Relaxed point defects in Y3Ti2Ga3O12 (Ia-3d)

Each is one defect in a periodic cell, named by the atoms that it adds and removes. Nearby atoms may have rearranged, and its site needn't be the most stable one. Unless it was free, the lattice is the bulk crystal's, which may come from another functional.

One Ga vacancy (Ga11O48Ti8Y12, net moment 0.1 μB), relaxed in r2SCAN:
79
Lattice="6.1767 6.1767 -6.2149 6.1799 -6.1914 -6.2264 -0.0179 24.7246 -12.4297" pbc="T T T"
Ga 12.32 21.637 -23.308
O 11.091 20.942 -22.104
O 8.055 24.357 -19.352
O 10.523 18.146 -19.319
O 11.639 14.263 -19.009
O 6.903 20.449 -18.988
Ga 9.268 16.966 -18.625
Ti 6.164 18.531 -18.639
Y 9.253 20.075 -18.619
O 6.888 26.6 -18.224
O 8.093 18.187 -17.933
O 9.968 15.764 -17.413
Y 6.172 21.661 -17.106
O 5.844 19.211 -16.783
O 6.511 24.05 -16.785
O 8.909 13.588 -16.212
O 11.098 9.935 -15.916
O 7.34 16.149 -15.888
Ga 4.614 18.546 -15.559
Ga 7.703 12.355 -15.547
Y 7.869 18.516 -15.535
Y 4.63 24.711 -15.542
O 4.987 22.348 -15.223
O 8.908 11.121 -14.878
O 3.416 19.785 -14.864
O 2.74 25.893 -14.798
O 6.488 13.034 -14.324
O 5.814 17.891 -14.305
Y 6.183 15.421 -13.986
Ga 6.161 21.642 -14
O 9.921 8.917 -13.715
O 3.807 15.775 -13.597
O 2.352 21.983 -13.624
O 8.083 6.505 -13.151
O 6.875 10.516 -12.853
Y 9.276 4.618 -12.512
Ga 9.263 7.721 -12.454
Ga 3.102 17.007 -12.428
Ti 6.17 18.54 -12.444
Y 3.058 20.091 -12.398
Ti 6.152 12.296 -12.327
O 5.495 14.166 -12.081
O 4.267 18.229 -11.702
O 10.001 2.729 -11.253
O 8.547 8.939 -11.266
O 2.38 15.858 -11.179
Y 6.167 9.284 -10.889
Ga 6.154 15.418 -10.881
O 5.938 11.591 -10.69
O 6.532 6.827 -10.567
O 9.584 -1.173 -10.067
O 3.338 13.725 -10.073
O 8.91 4.928 -10.003
O 7.341 2.373 -9.672
Ti 3.097 15.352 -9.373
Ti 9.263 -3.087 -9.329
Y 7.58 0.006 -9.323
Ti 9.264 3.072 -9.334
Y 4.598 6.184 -9.324
Ga 7.721 6.166 -9.31
Ti 3.097 9.352 -9.283
O 4.987 8.555 -8.976
O 1.227 14.779 -8.962
O 3.322 11.01 -8.556
O 6.501 5.503 -8.084
O 5.946 0.761 -7.958
Ga 6.179 -3.097 -7.772
Y 6.176 3.029 -7.76
O 2.334 8.872 -7.435
O 4.263 6.509 -6.935
O 5.498 -1.863 -6.574
Ti 6.167 0.042 -6.305
Y 3.078 4.641 -6.24
Ga 3.088 7.727 -6.223
O 5.423 4.257 -5.883
O 0.684 10.45 -5.87
O 1.827 6.558 -5.554
O 4.305 0.357 -5.511
O 1.227 3.77 -2.752
